Relaxed surfaces of Al5BO9 (Cmc21)

Miller indices refer to the conventional cell with roughly a = 5.7 Å, b = 15.0 Å, c = 7.7 Å. A slab's termination, or an adsorbate's site, needn't be the most stable one. Unless it was free, the lattice is the bulk crystal's, which may come from another functional.

A (001) slab (20 Al, 4 B and 36 O atoms), relaxed in r2SCAN with the first 30 atoms held:
60
Lattice="5.6781 0 0 -2.839 7.4981 0 0 0 30.1005" pbc="T T F"
O 1.645 0.716 11.594
O 4.033 0.716 11.594
Al 2.839 4.453 11.957
O 0 2.542 12.224
O 2.839 2.867 12.741
Al 1.408 1.739 13.238
Al 4.27 1.739 13.238
O 2.839 5.282 13.524
O 0 0.683 13.799
O 2.839 0.696 13.956
Al 2.839 3.832 14.658
Al 2.839 6.654 14.657
O 1.379 2.854 14.779
O 4.3 2.854 14.779
B 0 7.268 14.948
O -1.194 6.782 15.443
O 1.194 6.782 15.443
Al 0 3.045 15.806
O 2.839 4.956 16.073
O 0 4.631 16.59
Al -1.431 5.759 17.087
Al 1.431 5.759 17.087
O 0 2.216 17.373
O 2.839 6.815 17.648
O 0 6.802 17.805
Al 0 0.844 18.506
Al 0 3.666 18.507
O -1.461 4.645 18.627
O 1.461 4.645 18.627
B 2.839 0.23 18.797
O 1.396 2.86 7.162
O 4.282 2.86 7.162
Al 2.839 3.596 7.46
Al 0 3.164 8.053
O 2.839 5.031 8.45
O 0 4.891 8.709
Al -1.453 5.794 9.447
Al 1.453 5.794 9.447
O 0 2.382 9.694
O 2.839 6.943 9.856
O 0 6.952 9.953
Al 0 0.951 10.799
Al 0 3.697 10.907
O -1.444 4.707 10.927
O 1.444 4.707 10.927
B 2.839 0.299 11.056
O 1.651 0.738 19.278
O 4.027 0.738 19.278
Al 2.839 4.616 19.778
O 0 2.543 19.875
O 2.839 2.983 20.547
O 2.839 5.945 20.815
Al 1.464 1.768 20.872
Al 4.214 1.768 20.872
O 2.839 0.899 21.747
O 0 1.134 21.743
Al 2.839 6.88 22.267
B 0 7.223 22.628
O -1.22 6.75 22.969
O 1.22 6.75 22.969

A (010) slab (20 Al, 4 B and 36 O atoms), relaxed in r2SCAN:
60
Lattice="5.6781 0 0 0 7.6977 0 0 0 28.4563" pbc="T T F"
O 1.228 4.221 7.051
O 4.45 4.221 7.051
B 0 4.823 7.057
O 0 6.225 7.302
O 2.839 6.929 7.481
Al 2.839 4.018 7.684
Al 1.467 6.448 8.431
Al 4.211 6.448 8.431
O 2.839 2.721 8.893
O 2.839 5.187 9.178
O 1.42 0.183 9.577
O 4.258 0.183 9.577
O 0 5.836 9.64
Al 2.839 1.17 9.692
Al 2.839 3.796 10.387
Al 0 7.682 10.597
Al 0 5.006 11.193
O 2.839 1.945 11.317
O 1.381 3.976 11.358
O 4.297 3.976 11.358
O 0 1.407 11.711
O 0 6.563 12.055
Al 1.408 2.439 12.478
Al 4.27 2.439 12.478
Al 0 0.025 13.402
O 1.649 0.807 13.524
O 4.029 0.807 13.524
O 0 3.024 13.523
O 2.839 3.168 13.512
B 2.839 0.31 14.016
B 2.839 4.159 14.44
O 1.649 4.656 14.933
O 4.029 4.656 14.933
O 0 6.872 14.933
O 2.839 7.016 14.944
Al 0 3.874 15.054
Al 1.408 6.288 15.979
Al 4.27 6.288 15.979
O 0 2.714 16.401
O 0 5.256 16.745
O 1.381 0.127 17.098
O 4.297 0.127 17.098
O 2.839 5.794 17.14
Al 0 1.157 17.263
Al 0 3.833 17.859
Al 2.839 7.645 18.069
O 0 1.988 18.816
Al 2.839 5.019 18.764
O 1.42 4.032 18.879
O 4.258 4.032 18.879
O 2.839 1.338 19.279
O 2.839 6.569 19.564
Al 1.467 2.599 20.025
Al 4.211 2.599 20.025
Al 2.839 0.17 20.773
O 2.839 3.08 20.975
O 0 2.376 21.155
O 1.228 0.372 21.406
O 4.45 0.372 21.406
B 0 0.974 21.4

A (021) slab (20 Al, 4 B and 36 O atoms), relaxed in r2SCAN with the first 27 atoms held:
60
Lattice="5.6781 0 0 -2.839 10.746 0 0 0 23.8708" pbc="T T F"
O 1.461 3.325 9.922
O 4.218 3.325 9.922
Al 0 2.556 10.539
O 0 0.732 10.786
Al 2.839 3.927 10.776
B 0 8.034 10.846
Al 2.839 7.397 11.083
O 2.839 5.628 11.275
O -1.194 8.05 11.54
O 1.194 8.05 11.54
O 0 2.786 12.331
O 2.839 3.383 12.459
Al 0 0.587 12.559
Al 2.839 5.429 13.105
O 2.839 9.652 13.055
B 2.839 0.366 13.202
O 1.645 1.06 13.199
O 4.033 1.06 13.199
O 0 9.756 13.174
O 2.839 7.227 13.287
Al -1.431 8.513 13.419
Al 1.431 8.513 13.419
Al 1.408 2.951 13.614
Al 4.27 2.951 13.614
O 1.379 4.833 13.89
O 4.3 4.833 13.89
O 0 7.371 13.881
O 2.839 7.682 7.014
O 0 8.778 7.131
Al 2.839 5.937 7.52
O 0 4.039 7.564
O 2.839 4.094 7.586
O 2.839 1.615 7.811
B 0 5.415 7.799
Al 0 10.483 7.844
O -1.146 6.115 7.92
O 1.146 6.115 7.92
Al 1.479 2.939 8.117
Al 4.199 2.939 8.117
Al -1.417 8.155 8.188
Al 1.417 8.155 8.188
O 0 1.804 8.377
O -1.494 10.039 8.596
O 1.494 10.039 8.596
Al 0 0.167 9.144
O 2.839 7.749 9.368
O 0 7.932 9.483
Al 0 5.596 14.625
O 0 2.632 14.691
O 2.839 2.739 14.816
O -1.456 8.844 15.327
O 1.456 8.844 15.327
Al 0 7.912 15.679
Al 2.839 9.743 15.833
O 0 6.308 16.201
B 2.839 2.745 16.263
Al 0 2.206 16.43
O 0 0.459 16.544
O 1.621 2.74 16.873
O 4.057 2.74 16.873

A (011) slab (30 Al, 6 B and 54 O atoms), relaxed in r2SCAN with the first 35 atoms held:
90
Lattice="5.6781 0 0 0 16.8565 0 0 0 25.1194" pbc="T T F"
B 2.839 15.025 10.649
O 1.194 7.665 10.657
O 4.484 7.665 10.657
O 0 10.102 10.696
Al 0 14.346 10.671
O 1.645 14.819 11.311
O 4.033 14.819 11.311
O 0 1.453 11.689
O 1.461 4.186 11.696
O 4.218 4.186 11.696
Al 1.431 9.326 11.653
Al 4.247 9.326 11.653
Al 0 3.26 12.036
Al 0 11.836 11.96
O 1.461 11.021 12.514
O 4.218 11.021 12.514
O 2.839 8.643 12.634
Al 2.839 4.484 12.698
O 0 13.482 12.706
O 0 8.726 12.768
Al 1.408 14.66 13.241
Al 4.27 14.66 13.241
Al 0 0.749 13.324
Al 2.839 11.661 13.341
O 2.839 13.429 13.314
O 0 15.855 13.258
O 2.839 15.916 13.404
O 2.839 5.938 13.713
O 0 2.907 13.808
B 2.839 0.336 13.863
O 1.645 0.994 14.081
O 4.033 0.994 14.081
O 2.839 3.432 14.12
Al 2.839 7.676 14.095
B 0 8.355 14.073
O 0 16.644 7.246
O 2.839 0.217 7.523
O 2.839 8.3 8.226
Al 1.34 16.275 8.295
Al 4.338 16.275 8.295
O 1.449 10.97 8.374
O 4.229 10.97 8.374
Al 2.839 10.017 8.595
Al 2.839 1.61 8.667
O 2.839 3.379 9.15
Al 0 11.179 9.192
O 2.839 15.345 9.318
O 0 15.376 9.292
O 1.457 0.921 9.444
O 4.221 0.921 9.444
O 0 3.353 9.775
Al 1.478 4.531 9.843
Al 4.2 4.531 9.843
O 2.839 5.726 9.812
O 0 5.761 9.78
Al 2.839 7.579 9.75
Al 0 1.563 9.939
B 0 7.06 10.342
O 0 12.619 10.36
O 2.839 9.571 10.483
O 1.187 8.144 14.784
O 4.491 8.144 14.784
Al 1.422 2.611 15.107
Al 4.256 2.611 15.107
O 2.839 11.7 15.214
Al 2.839 13.459 15.185
O 1.379 14.368 15.188
O 4.299 14.368 15.188
Al 2.839 5.135 15.339
Al 0 15.15 15.861
O 1.386 4.406 15.951
O 4.292 4.406 15.951
O 0 2.056 16.063
O 2.839 2.102 16.22
O 2.839 6.795 16.192
Al 0 5.083 16.607
Al 1.394 7.985 16.596
Al 4.284 7.985 16.596
Al 2.839 10.827 16.816
O 2.839 9.052 16.932
O 0 6.782 16.973
O 0 9.17 17.052
O 0 16.261 17.055
B 0 10.598 17.28
O 1.213 11.21 17.364
O 4.465 11.21 17.364
Al 0 1.079 17.544
B 2.839 1.647 17.591
O 1.617 1.459 18.173
O 4.061 1.459 18.173
